Relaxed point defects in TbIrSe3 (Pnma)

Each is one defect in a periodic cell, named by the atoms that it adds and removes. Nearby atoms may have rearranged, and its site needn't be the most stable one. Unless it was free, the lattice is the bulk crystal's, which may come from another functional.

One interstitial Ir atom (Ir17Se48Tb16, charge +3), loosely relaxed in r2SCAN+rVV10:
81
Lattice="8.2947 -7.8076 0 8.2947 7.8076 0 0 0 12.812" pbc="T T T"
Se 5.365 1.005 0.041
Se 5.342 -2.943 0.063
Se 13.675 0.956 0.067
Ir 9.774 -2.935 0.534
Ir 9.793 0.911 0.543
Ir 1.5 0.998 0.533
Ir 9.835 4.908 0.495
Se 8.518 2.962 1.182
Se 8.408 -4.876 1.324
Se 8.399 -1 1.326
Se 8.435 6.859 1.28
Ir 6.548 4.162 1.801
Tb 4.974 -1.035 2.194
Tb 13.222 2.897 2.206
Tb 13.21 -0.967 2.275
Tb 4.463 2.679 2.286
Se 10.872 -2.924 2.807
Se 2.509 0.845 2.835
Se 10.928 0.956 2.792
Se 10.936 4.861 2.769
Se 6.775 -2.967 3.61
Se 15.073 0.949 3.624
Se 6.794 0.973 3.613
Se 7 5.075 3.904
Tb 9.012 -4.869 4.229
Tb 9.007 -0.968 4.215
Tb 9.154 2.916 4.265
Tb 9.183 6.863 4.302
Se 4.267 -0.978 5.071
Se 12.543 -0.977 5.111
Se 4.265 2.933 5.113
Se 12.548 2.924 5.084
Ir 5.627 -2.933 5.858
Ir 5.644 0.969 5.866
Ir 13.921 0.967 5.863
Ir 5.642 4.88 5.898
Se 9.478 -2.918 6.348
Se 1.192 0.994 6.377
Se 9.499 0.976 6.36
Se 9.514 4.871 6.383
Se 7.08 -4.889 6.478
Se 7.076 -0.985 6.476
Se 15.392 -0.966 6.521
Se 7.102 2.899 6.475
Ir 2.657 -0.967 6.948
Ir 10.944 -4.875 6.956
Ir 10.939 -0.979 6.973
Ir 10.954 2.927 6.962
Se 4.031 -2.923 7.726
Se 12.303 -2.944 7.733
Se 4.025 0.976 7.719
Se 12.323 0.965 7.733
Tb 7.522 -6.84 8.632
Tb 7.496 -2.954 8.603
Tb 7.506 0.944 8.599
Tb 7.544 4.853 8.6
Se 9.788 -4.871 9.186
Se 1.52 -0.966 9.196
Se 9.777 -0.977 9.204
Se 9.81 2.9 9.205
Se 5.65 -4.886 10.023
Se 5.653 -0.986 10.016
Se 13.923 -1 9.977
Se 5.667 2.918 9.965
Tb 11.547 -2.917 10.527
Tb 3.39 -2.909 10.596
Tb 3.384 0.971 10.581
Tb 11.719 0.991 10.586
Se 8.244 4.918 11.415
Se 8.221 -6.772 11.46
Se 8.16 -2.936 11.483
Se 8.187 0.914 11.468
Ir 15.142 -0.932 12.194
Ir 6.859 2.951 12.183
Ir 6.798 -4.876 12.273
Ir 6.798 -0.985 12.26
Se 11.229 -4.842 12.671
Se 2.985 -0.945 12.741
Se 11.274 2.891 12.731
Se 5.436 4.999 12.738
Se 11.244 -0.999 12.753

One interstitial Ir atom (Ir17Se48Tb16, charge +1), relaxed in r2SCAN+rVV10:
81
Lattice="8.2947 -7.8076 0 8.2947 7.8076 0 0 0 12.812" pbc="T T T"
Se 5.309 -2.927 0.045
Se 5.309 0.966 0.041
Se 13.598 0.968 0.041
Se 5.307 4.88 0.034
Ir 9.747 -2.924 0.514
Ir 9.752 0.977 0.512
Ir 1.429 0.991 0.551
Ir 9.724 4.872 0.552
Se 8.386 -4.857 1.335
Se 8.391 -0.972 1.319
Se 8.387 2.913 1.336
Se 8.282 6.833 1.257
Tb 12.998 -1 2.116
Tb 4.867 2.885 2.132
Tb 13.157 2.932 2.137
Tb 4.992 -0.992 2.162
Se 2.697 1.029 2.714
Se 10.993 4.824 2.715
Se 10.902 -2.931 2.764
Se 10.905 0.974 2.762
Ir 7.308 6.828 3.415
Se 6.788 -2.921 3.628
Se 6.789 0.962 3.628
Se 6.805 4.502 3.65
Se 15.098 1.346 3.66
Tb 9.157 -4.835 4.248
Tb 9.038 -0.961 4.21
Tb 1.492 -0.971 4.34
Tb 9.169 2.911 4.253
Se 12.567 -0.977 5.036
Se 4.304 -0.973 5.129
Se 4.257 2.905 5.083
Se 12.545 2.951 5.086
Ir 13.944 1.013 5.831
Ir 5.651 4.844 5.83
Ir 5.647 -2.93 5.878
Ir 5.651 0.982 5.879
Se 15.431 -0.977 6.293
Se 9.499 -2.914 6.355
Se 1.223 1.003 6.394
Se 9.502 0.971 6.357
Se 9.517 4.867 6.398
Se 7.103 -4.858 6.484
Se 7.111 -0.978 6.491
Se 7.108 2.907 6.486
Ir 10.962 -0.974 6.927
Ir 10.962 -4.865 6.971
Ir 2.695 -0.97 7.033
Ir 10.962 2.92 6.978
Se 12.336 -2.909 7.714
Se 12.338 0.96 7.72
Se 4.051 -2.947 7.768
Se 4.051 1.008 7.765
Tb 7.474 -6.843 8.569
Tb 7.514 -2.938 8.624
Tb 7.514 0.961 8.623
Tb 7.472 4.872 8.578
Se 9.788 -4.872 9.202
Se 1.459 -0.973 9.218
Se 9.8 -0.974 9.174
Se 9.787 2.925 9.207
Se 13.926 -0.965 9.941
Se 5.637 -4.881 10.026
Se 5.628 -0.973 10.022
Se 5.64 2.931 10.026
Tb 3.345 -2.904 10.601
Tb 11.659 -2.921 10.552
Tb 3.336 0.982 10.601
Tb 11.657 0.993 10.56
Se 8.133 -6.818 11.471
Se 8.131 -2.931 11.485
Se 8.134 0.971 11.483
Se 8.133 4.861 11.474
Ir 15.058 -0.98 12.205
Ir 6.766 -4.878 12.274
Ir 6.768 -0.979 12.265
Ir 6.768 2.92 12.273
Se 11.183 -4.883 12.71
Se 11.175 -0.974 12.658
Se 11.184 2.944 12.713
Se 2.888 -0.972 12.752

One interstitial Ir atom (Ir17Se48Tb16, charge +2, atomic moments summing to 0.8 μB), loosely relaxed in r2SCAN+rVV10:
81
Lattice="8.2947 -7.8076 0 8.2947 7.8076 0 0 0 12.812" pbc="T T T"
Se 5.371 1.009 0.044
Se 5.347 -2.937 0.065
Se 13.674 0.955 0.062
Ir 9.773 -2.926 0.538
Ir 9.805 0.924 0.547
Ir 1.503 0.998 0.543
Ir 9.835 4.905 0.5
Se 8.496 2.967 1.197
Se 8.412 -4.871 1.329
Se 8.406 -0.986 1.328
Se 8.427 6.855 1.282
Ir 6.485 4.198 1.764
Tb 4.98 -1.031 2.195
Tb 13.223 2.895 2.206
Tb 13.254 -0.988 2.27
Tb 4.451 2.69 2.293
Se 10.861 -2.92 2.815
Se 2.507 0.835 2.848
Se 10.938 0.952 2.793
Se 10.938 4.858 2.771
Se 6.776 -2.956 3.616
Se 6.789 0.978 3.617
Se 15.082 0.962 3.627
Se 7.017 5.028 3.902
Tb 9.005 -4.871 4.232
Tb 9.009 -0.963 4.216
Tb 9.148 2.917 4.261
Tb 9.159 6.854 4.3
Se 4.269 -0.984 5.076
Se 12.561 -0.99 5.1
Se 4.267 2.932 5.12
Se 12.554 2.916 5.083
Ir 5.628 -2.939 5.865
Ir 5.641 0.967 5.87
Ir 13.926 0.963 5.869
Ir 5.646 4.872 5.912
Se 9.473 -2.924 6.345
Se 1.192 0.987 6.376
Se 9.493 0.972 6.352
Se 9.516 4.869 6.381
Se 7.078 -4.895 6.489
Se 7.079 -0.988 6.477
Se 15.393 -0.969 6.522
Se 7.105 2.9 6.485
Ir 10.94 -4.875 6.955
Ir 2.66 -0.973 6.953
Ir 10.938 -0.982 6.954
Ir 10.954 2.918 6.96
Se 4.03 -2.933 7.733
Se 12.294 -2.935 7.734
Se 4.023 0.977 7.726
Se 12.319 0.962 7.731
Tb 7.521 -6.849 8.635
Tb 7.495 -2.949 8.604
Tb 7.507 0.942 8.6
Tb 7.544 4.852 8.598
Se 9.778 -4.879 9.181
Se 1.528 -0.965 9.2
Se 9.78 -0.971 9.189
Se 9.813 2.903 9.203
Se 5.656 -4.889 10.026
Se 5.649 -0.985 10.024
Se 13.923 -0.99 9.966
Se 5.665 2.917 9.958
Tb 11.524 -2.918 10.523
Tb 3.388 -2.914 10.605
Tb 3.39 0.98 10.589
Tb 11.711 0.994 10.593
Se 8.256 4.923 11.41
Se 8.227 -6.772 11.466
Se 8.164 -2.926 11.483
Se 8.199 0.926 11.463
Ir 15.145 -0.936 12.175
Ir 6.864 2.96 12.181
Ir 6.806 -4.875 12.274
Ir 6.801 -0.977 12.266
Se 11.23 -4.841 12.677
Se 2.985 -0.943 12.746
Se 11.278 2.901 12.738
Se 5.416 4.987 12.659
Se 11.253 -0.996 12.754

Se in place of one Tb atom (Ir16Se49Tb15, charge +1), loosely relaxed in r2SCAN+rVV10:
80
Lattice="8.2947 -7.8076 0 8.2947 7.8076 0 0 0 12.812" pbc="T T T"
Se 5.323 -2.913 0.063
Se 5.43 0.986 0.13
Se 13.635 0.968 0.059
Se 5.328 4.854 0.062
Ir 9.783 -2.941 0.534
Ir 9.791 0.974 0.516
Ir 9.779 4.896 0.526
Ir 1.435 0.978 0.612
Se 8.38 -4.857 1.336
Se 8.419 -0.976 1.291
Se 8.417 2.921 1.295
Se 8.382 6.808 1.338
Tb 4.841 -0.998 2.212
Tb 13.215 -0.995 2.186
Tb 4.823 2.923 2.224
Tb 13.219 2.913 2.186
Se 10.912 -2.923 2.788
Se 2.617 0.978 2.842
Se 10.92 0.978 2.773
Se 10.92 4.889 2.774
Se 6.764 -2.915 3.628
Se 6.746 0.983 3.622
Se 15.066 0.975 3.604
Se 6.762 4.864 3.63
Tb 9.024 -4.868 4.186
Tb 9.044 -0.965 4.177
Tb 9.056 2.96 4.181
Tb 9.019 6.86 4.184
Se 4.286 -0.974 5.108
Se 12.57 -0.991 5.077
Se 4.281 2.923 5.114
Se 12.569 2.937 5.076
Ir 5.644 -2.928 5.886
Ir 5.669 0.975 5.91
Ir 13.926 0.973 5.853
Ir 5.641 4.874 5.888
Se 9.52 -2.93 6.302
Se 1.173 0.983 6.339
Se 9.528 0.982 6.288
Se 9.515 4.895 6.301
Se 7.088 -4.896 6.463
Se 7.115 -0.99 6.494
Se 15.382 -0.972 6.468
Se 7.114 2.932 6.494
Ir 10.956 -0.976 6.934
Ir 10.958 2.934 6.933
Ir 10.937 -4.872 6.974
Ir 2.641 -0.976 6.965
Se 3.988 0.975 7.68
Se 12.323 0.979 7.723
Se 4.02 -2.921 7.754
Se 12.314 -2.924 7.757
Tb 7.533 -6.855 8.64
Tb 7.623 -3.02 8.557
Tb 7.675 0.96 8.561
Tb 7.612 4.898 8.567
Se 9.734 -4.875 9.172
Se 1.435 -1 9.162
Se 9.816 -0.982 9.189
Se 9.815 2.921 9.188
Se 5.65 -4.839 10.019
Se 13.95 -1.026 10.02
Se 5.613 -0.942 10.099
Se 5.634 2.888 10.079
Se 3.92 0.905 10.383
Tb 11.578 -2.993 10.639
Tb 3.266 -2.858 10.638
Tb 11.719 0.983 10.604
Se 8.179 -6.834 11.517
Se 8.162 -2.95 11.469
Se 8.19 0.969 11.451
Se 8.171 4.899 11.467
Ir 6.788 -0.964 12.247
Ir 6.792 2.908 12.235
Ir 6.78 -4.882 12.27
Ir 15.083 -0.981 12.269
Se 11.205 -4.95 12.743
Se 11.247 -0.985 12.73
Se 2.907 -0.887 12.73
Se 11.245 2.937 12.727

Se in place of one Tb atom (Ir16Se49Tb15, charge -1), loosely relaxed in r2SCAN+rVV10:
80
Lattice="8.2947 -7.8076 0 8.2947 7.8076 0 0 0 12.812" pbc="T T T"
Se 5.352 -2.873 0.053
Se 2.787 -0.866 0.078
Se 13.613 0.994 0.072
Se 5.304 4.84 0.05
Ir 9.805 1.004 0.526
Ir 9.737 4.913 0.512
Ir 9.784 -2.926 0.621
Ir 1.371 0.999 0.718
Se 8.425 -0.93 1.344
Se 8.408 2.927 1.322
Se 8.349 -4.815 1.4
Se 8.309 6.798 1.393
Tb 4.986 -0.964 2.228
Tb 13.214 -1.002 2.181
Tb 4.825 2.905 2.178
Tb 13.193 2.937 2.17
Se 10.947 1.002 2.778
Se 10.933 4.929 2.755
Se 10.943 -2.909 2.852
Se 2.629 0.988 2.896
Se 6.78 -2.904 3.625
Se 6.764 1.009 3.612
Se 15.068 0.985 3.616
Se 6.766 4.86 3.64
Tb 9.064 -4.864 4.222
Tb 9.058 -0.942 4.194
Tb 9.064 2.961 4.201
Tb 9.026 6.868 4.225
Se 4.272 -0.97 5.097
Se 12.589 -0.978 5.073
Se 4.282 2.918 5.106
Se 12.574 2.942 5.058
Ir 5.644 -2.915 5.863
Ir 5.635 0.972 5.893
Ir 13.936 0.981 5.86
Ir 5.643 4.867 5.888
Se 9.536 -2.917 6.293
Se 9.517 0.984 6.31
Se 9.482 4.887 6.321
Se 1.189 0.987 6.363
Se 7.094 -4.88 6.464
Se 7.12 -0.979 6.461
Se 15.383 -0.968 6.496
Se 7.103 2.911 6.471
Ir 10.977 -0.968 6.932
Ir 10.955 2.942 6.925
Ir 10.951 -4.888 6.966
Ir 2.639 -0.963 6.966
Se 4.032 -2.923 7.713
Se 12.325 0.995 7.724
Se 12.32 -2.928 7.756
Se 4.031 0.961 7.795
Tb 7.517 -6.82 8.644
Tb 7.717 -2.992 8.579
Tb 7.602 0.955 8.593
Tb 7.482 4.827 8.608
Se 1.401 -0.995 9.135
Se 9.75 -4.903 9.178
Se 9.877 -0.977 9.199
Se 9.842 2.971 9.191
Se 6.044 -1.114 9.884
Se 5.677 -4.875 10.027
Se 13.939 -0.971 10.032
Se 5.724 2.925 9.972
Tb 3.565 -2.712 10.522
Tb 11.615 -3.076 10.632
Tb 11.689 1.008 10.607
Se 3.37 0.211 10.703
Se 8.242 -2.956 11.522
Se 8.217 0.988 11.467
Se 8.124 4.885 11.493
Se 8.169 -6.832 11.567
Ir 6.871 -0.979 12.232
Ir 6.777 2.891 12.249
Ir 6.789 -4.867 12.292
Ir 15.046 -0.978 12.29
Se 11.244 -0.984 12.737
Se 11.239 2.998 12.69
Se 11.163 -4.923 12.798
Se 5.364 0.924 12.79

Se in place of one Tb atom (Ir16Se49Tb15, charge -3), loosely relaxed in r2SCAN+rVV10:
80
Lattice="8.2947 -7.8076 0 8.2947 7.8076 0 0 0 12.812" pbc="T T T"
Se 5.307 -2.899 0.031
Se 5.317 4.862 0.037
Se 13.616 0.962 0.057
Se 11.107 -4.831 0.172
Ir 9.767 0.976 0.536
Ir 9.76 4.884 0.609
Ir 9.687 -2.903 0.715
Ir 1.404 0.985 0.694
Se 8.316 -0.895 1.341
Se 8.358 2.913 1.323
Se 8.306 -4.863 1.423
Se 8.356 6.804 1.377
Tb 4.854 -0.961 2.138
Tb 13.158 -1.001 2.161
Tb 4.911 2.91 2.203
Tb 13.208 2.929 2.154
Se 10.922 0.988 2.781
Se 10.941 4.876 2.826
Se 10.907 -2.892 2.905
Se 2.627 0.98 2.887
Se 6.744 -2.911 3.612
Se 6.739 0.973 3.588
Se 15.048 0.971 3.618
Se 6.763 4.88 3.62
Tb 9.025 -4.849 4.225
Tb 9.003 -0.948 4.161
Tb 9.022 2.952 4.154
Tb 9.046 6.867 4.198
Se 4.279 -0.957 5.076
Se 12.578 -0.974 5.064
Se 4.281 2.926 5.094
Se 12.576 2.927 5.052
Ir 5.627 -2.92 5.857
Ir 5.633 0.985 5.874
Ir 13.927 0.975 5.861
Ir 5.638 4.877 5.871
Se 9.479 -2.905 6.306
Se 1.185 0.986 6.333
Se 9.51 0.986 6.269
Se 9.523 4.886 6.259
Se 7.096 -0.985 6.449
Se 7.12 2.926 6.449
Se 7.078 -4.881 6.484
Se 15.387 -0.966 6.464
Ir 10.927 -4.865 6.929
Ir 2.649 -0.955 6.933
Ir 10.945 -0.965 6.918
Ir 10.965 2.937 6.912
Se 4.016 -2.916 7.728
Se 12.311 -2.908 7.732
Se 12.311 0.981 7.726
Se 4.03 0.998 7.769
Tb 7.706 4.918 8.547
Tb 7.601 -2.959 8.616
Tb 7.639 0.908 8.553
Tb 7.528 -6.866 8.651
Se 9.674 -4.905 9.108
Se 1.445 -0.988 9.147
Se 9.813 -0.999 9.169
Se 9.891 2.925 9.191
Se 6.111 2.994 9.794
Se 5.836 -1.094 9.894
Se 5.653 -4.899 10.034
Se 13.99 -0.999 10.005
Tb 11.932 -3.769 10.539
Tb 3.356 -2.757 10.608
Tb 11.682 0.893 10.622
Se 3.613 1.217 10.639
Se 8.192 0.971 11.458
Se 8.209 4.903 11.506
Se 8.196 -6.822 11.557
Se 8.189 -2.93 11.553
Ir 6.762 -0.949 12.215
Ir 6.813 2.935 12.203
Ir 6.772 -4.876 12.293
Ir 15.086 -0.975 12.278
Se 11.184 -1.023 12.748
Se 5.29 1.018 12.728
Se 11.223 2.944 12.716
Se 2.849 -0.958 12.785

Se in place of one Tb atom (Ir16Se49Tb15, charge -5), loosely relaxed in r2SCAN+rVV10:
80
Lattice="8.2947 -7.8076 0 8.2947 7.8076 0 0 0 12.812" pbc="T T T"
Se 2.938 -0.939 -0.001
Se 5.332 4.831 0.033
Se 5.346 -2.918 0.064
Se 13.643 0.945 0.053
Se 5.366 0.969 0.12
Se 11.201 -4.916 0.156
Ir 9.823 0.961 0.545
Ir 9.813 4.888 0.577
Ir 9.759 -2.955 0.655
Ir 1.446 0.964 0.688
Se 8.441 2.92 1.345
Se 8.362 -4.878 1.394
Se 8.416 -0.947 1.355
Se 8.393 6.784 1.366
Tb 13.179 -1.034 2.136
Tb 4.933 -0.948 2.185
Tb 4.998 2.868 2.217
Tb 13.21 2.914 2.151
Se 10.975 0.974 2.787
Se 10.955 4.869 2.823
Se 10.928 -2.92 2.871
Se 2.631 0.972 2.897
Se 6.76 -2.92 3.604
Se 6.839 0.969 3.572
Se 15.05 0.961 3.592
Se 6.784 4.878 3.635
Tb 9.044 -4.851 4.221
Tb 9.035 -0.928 4.175
Tb 9.038 2.934 4.185
Tb 9.071 6.852 4.206
Se 12.562 -0.992 5.048
Se 12.549 2.945 5.038
Se 4.276 -0.909 5.098
Se 4.286 2.911 5.11
Ir 5.615 -2.898 5.84
Ir 13.9 0.975 5.824
Ir 5.668 1.005 5.884
Ir 5.629 4.877 5.877
Se 9.445 -2.883 6.28
Se 1.167 0.987 6.336
Se 9.494 1.003 6.298
Se 9.497 4.882 6.27
Se 7.041 -4.883 6.437
Se 7.093 -0.955 6.436
Se 15.373 -0.952 6.454
Se 7.122 2.937 6.469
Ir 10.874 -4.843 6.909
Ir 2.622 -0.957 6.937
Ir 10.927 -0.958 6.909
Ir 10.964 2.945 6.929
Se 4.014 -2.892 7.732
Se 12.283 -2.909 7.732
Se 12.312 0.977 7.715
Se 3.99 1.025 7.812
Tb 7.408 -2.901 8.542
Tb 7.52 -6.84 8.648
Tb 7.568 0.948 8.587
Tb 7.614 4.915 8.556
Se 9.442 -4.731 8.997
Se 1.372 -1.039 9.137
Se 9.771 -0.972 9.15
Se 9.88 2.935 9.2
Se 6.055 3.008 9.896
Se 5.626 -4.892 10.05
Se 5.793 -1.028 9.989
Se 14.005 -0.964 10.005
Se 3.358 1.329 10.392
Tb 11.719 -3.829 10.501
Tb 3.369 -2.709 10.633
Tb 11.672 0.895 10.614
Se 8.23 -6.842 11.537
Se 8.207 -2.956 11.514
Se 8.207 0.95 11.5
Se 8.22 4.87 11.504
Ir 6.799 -4.896 12.29
Ir 6.828 -0.987 12.291
Ir 15.107 -0.999 12.276
Ir 6.855 2.913 12.282
Se 11.227 -1.041 12.714
Se 11.262 2.94 12.702

Se in place of one Tb atom (Ir16Se49Tb15, charge -2, atomic moments summing to 0.7 μB), loosely relaxed in r2SCAN+rVV10:
80
Lattice="8.2947 -7.8076 0 8.2947 7.8076 0 0 0 12.812" pbc="T T T"
Se 5.354 -2.87 0.049
Se 2.845 -0.844 0.064
Se 5.407 0.963 0.102
Se 13.626 0.999 0.065
Se 5.328 4.853 0.064
Ir 9.824 1.01 0.541
Ir 9.769 4.932 0.514
Ir 9.797 -2.926 0.615
Ir 1.396 1.008 0.704
Se 8.447 2.947 1.339
Se 8.363 -4.815 1.39
Se 8.445 -0.929 1.363
Se 8.341 6.811 1.378
Tb 13.217 -0.995 2.173
Tb 5.025 -0.944 2.225
Tb 4.87 2.901 2.192
Tb 13.199 2.948 2.16
Se 10.951 -2.912 2.848
Se 10.966 1.001 2.788
Se 10.953 4.938 2.753
Se 2.629 0.992 2.892
Se 6.792 -2.906 3.635
Se 15.065 0.99 3.6
Se 6.764 4.866 3.624
Se 6.795 1.011 3.659
Tb 9.067 -4.861 4.216
Tb 9.066 -0.948 4.211
Tb 9.076 2.954 4.198
Tb 9.035 6.863 4.218
Se 12.562 2.955 5.048
Se 4.278 -0.966 5.092
Se 12.569 -0.983 5.059
Se 4.272 2.893 5.107
Ir 13.916 0.982 5.834
Ir 5.637 -2.914 5.867
Ir 5.63 0.961 5.917
Ir 5.627 4.86 5.864
Se 9.528 -2.923 6.305
Se 1.169 0.988 6.348
Se 9.509 0.978 6.323
Se 9.458 4.868 6.292
Se 7.083 -4.885 6.461
Se 7.117 -0.986 6.482
Se 15.352 -0.967 6.456
Se 7.094 2.904 6.471
Ir 2.6 -0.978 6.921
Ir 10.974 -0.973 6.937
Ir 10.945 2.94 6.922
Ir 10.941 -4.899 6.967
Se 4.006 -2.912 7.705
Se 12.325 0.996 7.718
Se 12.32 -2.94 7.751
Se 3.995 0.934 7.807
Tb 7.511 -6.85 8.639
Tb 7.693 -2.999 8.593
Tb 7.582 0.956 8.621
Tb 7.413 4.833 8.578
Se 1.238 -1.102 9.028
Se 9.737 -4.905 9.179
Se 9.878 -0.983 9.203
Se 9.829 2.955 9.184
Se 6.037 -1.108 9.916
Se 5.672 -4.871 10.025
Se 13.92 -0.967 10.042
Se 5.735 2.921 10.012
Tb 3.48 -2.666 10.51
Tb 11.638 -3.092 10.638
Tb 11.686 1.017 10.606
Se 3.35 0.163 10.669
Se 8.244 -2.941 11.522
Se 8.222 0.997 11.494
Se 8.149 4.895 11.481
Se 8.187 -6.824 11.55
Ir 6.799 -4.86 12.286
Ir 6.883 -0.975 12.268
Ir 15.067 -0.968 12.287
Ir 6.822 2.922 12.29
Se 11.253 -0.981 12.733
Se 11.253 3 12.689
Se 11.193 -4.916 12.803

Se in place of one Tb atom (Ir16Se49Tb15, charge -4, atomic moments summing to 0.8 μB), loosely relaxed in r2SCAN+rVV10:
80
Lattice="8.2947 -7.8076 0 8.2947 7.8076 0 0 0 12.812" pbc="T T T"
Se 5.324 4.838 0.021
Se 5.336 -2.912 0.055
Se 5.362 0.98 0.112
Se 13.63 0.951 0.052
Se 11.18 -4.909 0.153
Ir 9.811 0.958 0.551
Ir 9.792 4.885 0.592
Ir 9.747 -2.944 0.653
Ir 1.431 0.965 0.688
Se 8.414 2.908 1.345
Se 8.346 -4.874 1.393
Se 8.398 -0.943 1.357
Se 8.373 6.789 1.366
Tb 13.175 -1.029 2.136
Tb 4.918 -0.954 2.174
Tb 4.985 2.882 2.212
Tb 13.21 2.922 2.15
Se 10.963 0.979 2.791
Se 10.948 4.879 2.825
Se 10.925 -2.916 2.869
Se 2.633 0.974 2.891
Se 6.76 -2.914 3.61
Se 6.799 0.976 3.625
Se 15.047 0.967 3.592
Se 6.782 4.88 3.632
Tb 9.04 -4.853 4.21
Tb 9.04 -0.935 4.177
Tb 9.038 2.947 4.178
Tb 9.055 6.866 4.194
Se 12.566 -0.987 5.049
Se 12.559 2.944 5.042
Se 4.275 -0.924 5.095
Se 4.282 2.918 5.106
Ir 5.62 -2.904 5.845
Ir 13.91 0.978 5.827
Ir 5.643 0.999 5.907
Ir 5.633 4.878 5.873
Se 9.457 -2.889 6.285
Se 1.163 0.99 6.331
Se 9.503 1.001 6.294
Se 9.509 4.892 6.273
Se 7.053 -4.881 6.444
Se 7.093 -0.96 6.449
Se 15.374 -0.956 6.453
Se 7.119 2.936 6.471
Ir 10.888 -4.848 6.917
Ir 10.932 -0.958 6.912
Ir 2.628 -0.948 6.94
Ir 10.963 2.946 6.923
Se 4.015 -2.897 7.731
Se 12.293 -2.904 7.728
Se 12.314 0.982 7.714
Se 3.98 1.02 7.807
Tb 7.512 -6.846 8.644
Tb 7.458 -2.918 8.561
Tb 7.612 0.932 8.593
Tb 7.635 4.917 8.556
Se 9.489 -4.77 9.017
Se 1.386 -1.021 9.131
Se 9.787 -0.985 9.157
Se 9.885 2.939 9.198
Se 6.075 2.999 9.866
Se 5.629 -4.891 10.042
Se 5.816 -1.046 9.968
Se 13.999 -0.971 9.999
Se 3.429 1.272 10.434
Tb 11.777 -3.831 10.49
Tb 3.373 -2.721 10.623
Tb 11.674 0.897 10.611
Se 8.218 -6.837 11.54
Se 8.2 -2.95 11.522
Se 8.208 0.955 11.499
Se 8.214 4.879 11.506
Ir 6.787 -4.891 12.286
Ir 6.819 -0.981 12.28
Ir 15.096 -0.99 12.27
Ir 6.845 2.918 12.263
Se 11.219 -1.036 12.717
Se 11.246 2.941 12.71
Se 2.907 -0.946 12.799

Se in place of one Ir atom (Ir15Se49Tb16, charge +1), relaxed in r2SCAN+rVV10:
80
Lattice="8.2947 -7.8076 0 8.2947 7.8076 0 0 0 12.812" pbc="T T T"
Se 5.339 -2.94 0.056
Se 5.323 0.972 0.068
Se 13.635 0.968 0.079
Se 5.343 4.88 0.053
Ir 9.768 -2.901 0.539
Ir 9.78 0.974 0.535
Ir 9.78 4.854 0.536
Se 1.441 0.976 0.732
Se 8.401 -0.962 1.329
Se 8.408 2.919 1.326
Se 8.312 -4.721 1.393
Se 8.309 6.666 1.398
Tb 4.929 -1.01 2.194
Tb 13.188 -0.995 2.211
Tb 4.922 2.925 2.195
Tb 13.186 2.906 2.216
Se 10.928 -2.93 2.785
Se 10.929 0.972 2.784
Se 10.934 4.877 2.786
Se 2.635 0.962 2.967
Se 6.771 -2.917 3.636
Se 6.778 0.976 3.611
Se 15.079 0.972 3.62
Se 6.775 4.868 3.633
Tb 9.06 -0.953 4.206
Tb 9.067 2.939 4.208
Tb 9.031 -4.852 4.251
Tb 9.033 6.834 4.26
Se 4.274 -0.973 5.073
Se 12.567 -0.979 5.083
Se 4.278 2.937 5.075
Se 12.565 2.925 5.084
Ir 5.635 -2.923 5.873
Ir 5.641 0.981 5.862
Ir 13.931 0.974 5.873
Ir 5.638 4.879 5.879
Se 9.486 -2.916 6.34
Se 9.49 0.983 6.332
Se 9.495 4.878 6.344
Se 1.187 0.977 6.356
Se 7.081 -4.88 6.489
Se 7.093 -0.972 6.471
Se 15.382 -0.98 6.493
Se 7.096 2.928 6.476
Ir 10.942 -4.871 6.933
Ir 2.652 -0.972 6.935
Ir 10.945 -0.969 6.941
Ir 10.949 2.929 6.944
Se 4.022 -2.922 7.728
Se 12.308 -2.919 7.724
Se 4.022 0.984 7.706
Se 12.313 0.978 7.73
Tb 7.509 -6.812 8.594
Tb 7.529 -2.926 8.598
Tb 7.531 0.964 8.598
Tb 7.535 4.871 8.6
Se 9.806 -4.874 9.185
Se 1.521 -0.975 9.191
Se 9.795 -0.965 9.189
Se 9.802 2.917 9.192
Se 5.661 -4.885 10.033
Se 5.654 -0.984 10.019
Se 13.958 -0.97 10.029
Se 5.657 2.927 10.018
Tb 3.441 0.979 10.527
Tb 3.378 -2.966 10.572
Tb 11.683 -2.895 10.56
Tb 11.67 0.979 10.605
Se 8.143 -6.843 11.451
Se 8.16 -2.919 11.476
Se 8.156 0.969 11.488
Se 8.166 4.862 11.476
Ir 6.811 -4.886 12.271
Ir 6.787 -0.977 12.273
Ir 15.107 -0.984 12.273
Ir 6.791 2.919 12.273
Se 11.269 -4.798 12.695
Se 2.982 -1.046 12.7
Se 11.237 -0.976 12.738
Se 11.239 2.922 12.742
